Relaxed structures: P-3m1 MgCl2(0001) on Pnnm RuSb2(110)

5 cells of MgCl2(0001) on 2 of RuSb2(110), with [1-100] along [001]; the film is strained by +2.3% and −0.8% in the plane and −0.3% along its normal. The learned potential PET-MAD placed the film on the substrate, for up to three pairs of terminations. DFT then relaxed up to 6 Å on each side of the interface, with the rest of the substrate held and the rest of the film rigid, and the same atoms of each slab alone.

The interface (40 Cl, 20 Mg, 20 Ru and 40 Sb atoms), relaxed in r2SCAN+rVV10:
120
Lattice="-6.4025 0 0 -3.2012 -8.9645 0 0 0 57.6" pbc="T T F"
Sb -6.402 -5.073 6.598
Sb -3.2 -5.073 6.598
Sb -4.799 -0.077 7.542
Sb -1.598 -0.077 7.542
Ru -8.003 -6.514 8.227
Ru -4.802 -6.514 8.227
Ru -6.402 -2.031 8.314
Ru -3.201 -2.031 8.314
Sb -4.798 -3.971 9.124
Sb -1.597 -3.971 9.124
Sb -6.401 -7.074 10.288
Sb -3.199 -7.074 10.288
Sb -6.402 -0.962 10.686
Sb -3.201 -0.962 10.686
Sb -4.802 -4.074 11.954
Sb -1.601 -4.074 11.954
Ru -6.403 -6.042 12.739
Ru -3.201 -6.042 12.739
Ru -4.802 -1.56 12.739
Ru -1.601 -1.56 12.739
Sb -8.003 -8.01 13.525
Sb -4.802 -8.01 13.525
Sb -6.403 -2.111 14.785
Sb -3.201 -2.111 14.785
Sb -6.403 -4.97 15.146
Sb -3.201 -4.97 15.146
Sb -8.003 -8.036 16.406
Sb -4.802 -8.036 16.406
Ru -8.003 -5.522 17.192
Ru -4.802 -5.522 17.192
Ru -6.403 -1.04 17.192
Ru -3.201 -1.04 17.192
Sb -4.802 -3.008 17.977
Sb -1.601 -3.008 17.977
Sb -6.403 -6.074 19.237
Sb -3.201 -6.074 19.237
Sb -6.403 -8.933 19.598
Sb -3.201 -8.933 19.598
Sb -4.802 -3.034 20.858
Sb -1.601 -3.034 20.858
Ru -6.403 -5.002 21.644
Ru -3.201 -5.002 21.644
Ru -4.802 -0.52 21.644
Ru -1.601 -0.52 21.644
Sb -8.003 -6.97 22.429
Sb -4.802 -6.97 22.429
Sb -6.399 -1.107 23.705
Sb -3.199 -1.105 23.705
Sb -6.397 -3.975 24.096
Sb -3.197 -3.974 24.097
Sb -8.003 -7.082 25.24
Sb -4.797 -7.085 25.239
Ru -4.797 -4.539 26.146
Ru -6.395 -0.021 26.088
Ru -3.2 -0.017 26.088
Ru -7.998 -4.543 26.153
Sb -4.795 -1.993 26.898
Sb -1.596 -1.993 26.872
Sb -6.388 -6.058 27.691
Sb -3.2 -6.04 27.702
Cl -4.691 -4.003 30.846
Cl -1.501 -2.207 30.836
Cl -4.699 -0.392 30.832
Cl -4.692 -7.576 30.88
Cl -7.891 -5.773 30.922
Mg -8.967 -7.589 32.241
Mg -2.567 -3.978 32.243
Mg -5.767 -2.194 32.185
Mg -2.571 -0.407 32.201
Mg -5.749 -5.783 32.258
Cl -6.833 -7.59 33.594
Cl -3.63 -5.782 33.606
Cl -6.824 -3.972 33.586
Cl -3.644 -2.189 33.57
Cl -0.436 -0.42 33.573
Cl -8.897 -7.592 36.679
Cl -5.696 -5.799 36.679
Cl -2.495 -4.006 36.679
Cl -5.696 -2.213 36.679
Cl -2.495 -0.42 36.679
Mg -6.766 -7.592 38.037
Mg -3.565 -5.799 38.037
Mg -6.766 -4.006 38.037
Mg -3.565 -2.214 38.037
Mg -0.363 -0.421 38.037
Cl -4.635 -7.593 39.392
Cl -7.836 -5.8 39.392
Cl -4.635 -4.007 39.392
Cl -1.434 -2.214 39.392
Cl -4.635 -0.421 39.392
Cl -8.897 -7.592 42.507
Cl -5.696 -5.799 42.507
Cl -2.495 -4.006 42.507
Cl -5.696 -2.213 42.507
Cl -2.495 -0.42 42.507
Mg -6.766 -7.592 43.864
Mg -3.565 -5.799 43.864
Mg -6.766 -4.006 43.864
Mg -3.565 -2.214 43.864
Mg -0.363 -0.421 43.864
Cl -4.635 -7.593 45.22
Cl -7.836 -5.8 45.22
Cl -4.635 -4.007 45.22
Cl -1.434 -2.214 45.22
Cl -4.635 -0.421 45.22
Cl -8.936 -7.595 48.308
Cl -5.734 -5.802 48.308
Cl -2.533 -4.009 48.308
Cl -5.735 -2.216 48.308
Cl -2.533 -0.423 48.308
Mg -6.807 -7.595 49.663
Mg -3.605 -5.802 49.663
Mg -6.807 -4.009 49.663
Mg -3.605 -2.216 49.663
Mg -0.404 -0.423 49.663
Cl -4.672 -7.594 51.031
Cl -7.873 -5.801 51.031
Cl -4.672 -4.008 51.031
Cl -1.471 -2.216 51.031
Cl -4.672 -0.423 51.031

The strained slab of P-3m1 MgCl2(0001) alone (40 Cl and 20 Mg atoms), relaxed in r2SCAN+rVV10:
60
Lattice="-6.4025 0 0 -3.2012 -8.9645 0 0 0 33.6" pbc="T T F"
Cl -4.649 -7.626 6.697
Cl -7.852 -5.834 6.699
Cl -4.652 -4.04 6.698
Cl -1.445 -2.248 6.704
Cl -4.651 -0.454 6.702
Mg -8.922 -7.624 8.069
Mg -5.721 -5.832 8.063
Mg -2.521 -4.039 8.064
Mg -5.719 -2.247 8.069
Mg -2.518 -0.452 8.064
Cl -6.791 -7.627 9.423
Cl -3.592 -5.832 9.422
Cl -6.788 -4.04 9.424
Cl -3.59 -2.248 9.422
Cl -0.387 -0.455 9.425
Cl -8.866 -7.625 12.552
Cl -5.665 -5.832 12.552
Cl -2.463 -4.039 12.552
Cl -5.665 -2.246 12.552
Cl -2.464 -0.453 12.552
Mg -6.734 -7.625 13.909
Mg -3.533 -5.832 13.909
Mg -6.734 -4.039 13.909
Mg -3.533 -2.247 13.909
Mg -0.332 -0.454 13.909
Cl -4.604 -7.626 15.265
Cl -7.805 -5.833 15.265
Cl -4.604 -4.04 15.265
Cl -1.402 -2.247 15.265
Cl -4.604 -0.454 15.265
Cl -8.866 -7.625 18.379
Cl -5.665 -5.832 18.379
Cl -2.463 -4.039 18.379
Cl -5.665 -2.246 18.379
Cl -2.464 -0.453 18.379
Mg -6.734 -7.625 19.737
Mg -3.533 -5.832 19.737
Mg -6.734 -4.039 19.737
Mg -3.533 -2.247 19.737
Mg -0.332 -0.454 19.737
Cl -4.604 -7.626 21.092
Cl -7.805 -5.833 21.092
Cl -4.604 -4.04 21.092
Cl -1.402 -2.247 21.092
Cl -4.604 -0.454 21.092
Cl -8.904 -7.627 24.181
Cl -5.703 -5.835 24.181
Cl -2.502 -4.042 24.181
Cl -5.703 -2.249 24.181
Cl -2.502 -0.456 24.181
Mg -6.775 -7.627 25.535
Mg -3.574 -5.835 25.535
Mg -6.775 -4.042 25.535
Mg -3.574 -2.249 25.535
Mg -0.372 -0.456 25.535
Cl -4.641 -7.627 26.903
Cl -7.842 -5.834 26.903
Cl -4.641 -4.041 26.903
Cl -1.439 -2.248 26.903
Cl -4.641 -0.456 26.903
